Relaxed crystal structures

SrFeIO6 (P312), relaxed in r2SCAN:
{"group": "P312", "cell": {"a": 5.202, "c": 5.349}, "sites": [["Sr", "1a", 0, 0, 0], ["Fe", "1d", "1/3", "2/3", 0.5], ["I", "1f", "2/3", "1/3", 0.5], ["O", "6l", 0.3876, 0.0199, 0.7007]]}

SrFeO2 (P4/mmm), relaxed in HSE06:
{"group": "P4/mmm", "cell": {"a": 3.988, "c": 3.475}, "sites": [["Sr", "1d", 0.5, 0.5, 0.5], ["Fe", "1a", 0, 0, 0], ["O", "2f", 0, 0.5, 0]]}

Sr2Fe2O5 (Pmc21), relaxed in r2SCAN:
{"group": "Pmc2_1", "cell": {"a": 7.841, "b": 5.631, "c": 5.516}, "sites": [["Sr", "4c", 0.2172, 0.7642, 0.498], ["Fe", "2a", 0, 0.7501, 0.0024], ["Fe", "2b", 0.5, 0.6781, 0.9586], ["O", "2a", 0, 0.005, 0.249], ["O", "2a", 0, 0.5005, 0.2524], ["O", "4c", 0.2798, 0.786, 0.0149], ["O", "2b", 0.5, 0.6167, 0.6225]]}

Sr2La2Fe4O11 (Amm2), relaxed in r2SCAN:
{"group": "Amm2", "cell": {"a": 7.715, "b": 7.868, "c": 7.871}, "sites": [["Sr", "4d", 0, 0.2437, 0], ["La", "4e", 0.5, 0.2476, 0.0087], ["Fe", "4c", 0.2349, 0, 0.7506], ["Fe", "4c", 0.2532, 0, 0.2554], ["O", "2a", 0, 0, 0.2833], ["O", "2a", 0, 0, 0.7121], ["O", "2b", 0.5, 0, 0.2094], ["O", "4c", 0.237, 0, 0.9982], ["O", "4c", 0.3081, 0, 0.513], ["O", "8f", 0.282, 0.2417, 0.7603]]}

Sr2Y2Fe4O11 (Pm), relaxed in r2SCAN:
{"group": "Pm", "cell": {"a": 5.535, "b": 7.667, "c": 5.444, "beta": 89.94}, "sites": [["Y", "1a", 0.965, 0, 0.003], ["Y", "1a", 0.4893, 0, 0.4603], ["Sr", "1b", 0.0523, 0.5, 0.9579], ["Sr", "1b", 0.5482, 0.5, 0.4739], ["Fe", "2c", 0.029, 0.2607, 0.4706], ["Fe", "2c", 0.5228, 0.2434, -0.0362], ["O", "1b", 0.524, 0.5, 0.0098], ["O", "1b", 1.0207, 0.5, 0.4156], ["O", "1a", 0.5607, 0, 0.8868], ["O", "2c", 0.3198, 0.2476, 0.6688], ["O", "2c", 0.2426, 0.1841, 0.1985], ["O", "2c", 0.753, 0.1861, 0.2698], ["O", "2c", 0.8436, 0.2488, 0.7659]]}

Sr2Bi2Fe4O11 (Amm2), relaxed in r2SCAN:
{"group": "Amm2", "cell": {"a": 7.752, "b": 7.798, "c": 8.209}, "sites": [["Sr", "4d", 0, 0.2418, 0], ["Bi", "4e", 0.5, 0.211, 0.0332], ["Fe", "4c", 0.2314, 0, 0.7272], ["Fe", "4c", 0.2402, 0, 0.2665], ["O", "2a", 0, 0, 0.2034], ["O", "2a", 0, 0, 0.7839], ["O", "2b", 0.5, 0, 0.2164], ["O", "4c", 0.2139, 0, 0.4921], ["O", "4c", 0.3186, 0, 0.9487], ["O", "8f", 0.2673, 0.2488, 0.2151]]}

Sr2Fe2O5 (P4/mmm), relaxed in r2SCAN:
{"group": "P4/mmm", "cell": {"a": 3.891, "c": 7.653}, "sites": [["Sr", "1a", 0, 0, 0], ["Sr", "1b", 0, 0, 0.5], ["Fe", "2h", 0.5, 0.5, 0.2436], ["O", "1c", 0.5, 0.5, 0], ["O", "4i", 0, 0.5, 0.2815]]}

SrPbFe2O5 (P4/mmm), relaxed in r2SCAN:
{"group": "P4/mmm", "cell": {"a": 3.896, "c": 7.797}, "sites": [["Sr", "1a", 0, 0, 0], ["Pb", "1b", 0, 0, 0.5], ["Fe", "2h", 0.5, 0.5, 0.2392], ["O", "1c", 0.5, 0.5, 0], ["O", "4i", 0, 0.5, 0.2744]]}

SrPbFe2O5 (P4/nmm), relaxed in r2SCAN:
{"group": "P4/nmm", "origin": 2, "cell": {"a": 5.527, "c": 7.795}, "sites": [["Sr", "2c", 0.25, 0.25, 0.4856], ["Pb", "2c", 0.25, 0.25, 0.9419], ["Fe", "4f", 0.75, 0.25, 0.2404], ["O", "2a", 0.75, 0.25, 0], ["O", "8j", 0.0061, 0.0061, 0.7132]]}

SrFe2O4 (Ama2), relaxed in r2SCAN:
{"group": "Ama2", "cell": {"a": 8.656, "b": 9.298, "c": 5.227}, "sites": [["Sr", "4b", 0.25, 0.013, 0.09], ["Fe", "8c", 0.0504, 0.3403, 0.0849], ["O", "4a", 0, 0, 0.3838], ["O", "8c", 0.0613, 0.1776, 0.8827], ["O", "4b", 0.25, 0.3661, 0.2008]]}

SrFe2O4 (Ama2), relaxed in PBE+U:
{"group": "Ama2", "cell": {"a": 8.776, "b": 9.565, "c": 5.247}, "sites": [["Sr", "4b", 0.25, 0.0204, 0.09], ["Fe", "8c", 0.0518, 0.3411, 0.0885], ["O", "4a", 0, 0, 0.3886], ["O", "8c", 0.0643, 0.1809, 0.8842], ["O", "4b", 0.25, 0.3686, 0.2141]]}

Sr2La2Fe4O11 (Amm2), relaxed in PBE+U:
{"group": "Amm2", "cell": {"a": 7.825, "b": 7.94, "c": 7.969}, "sites": [["Sr", "4d", 0, 0.2447, 0], ["La", "4e", 0.5, 0.2508, 0.0115], ["Fe", "4c", 0.2339, 0, 0.7532], ["Fe", "4c", 0.2539, 0, 0.2553], ["O", "2a", 0, 0, 0.2916], ["O", "2a", 0, 0, 0.7064], ["O", "2b", 0.5, 0, 0.2001], ["O", "4c", 0.2263, 0, 1.0012], ["O", "4c", 0.313, 0, 0.5149], ["O", "8f", 0.2871, 0.2409, 0.7638]]}
